Relaxed crystal structures

Sr2PtO3 (Immm), relaxed in r2SCAN:
{"group": "Immm", "cell": {"a": 3.579, "b": 4.001, "c": 12.78}, "sites": [["Sr", "4i", 0, 0, 0.3532], ["Pt", "2a", 0, 0, 0], ["O", "2d", 0.5, 0, 0.5], ["O", "4i", 0, 0, 0.1611]]}

SrMg2O3 (Cmc21), relaxed in r2SCAN:
{"group": "Cmc2_1", "cell": {"a": 10.619, "b": 6.029, "c": 5.353}, "sites": [["Sr", "4a", 0, 0.6935, 0.27], ["Mg", "8b", 0.1758, 0.165, 0.2913], ["O", "8b", 0.1964, 0.1352, 0.6551], ["O", "4a", 0, 0.2819, 0.2477]]}
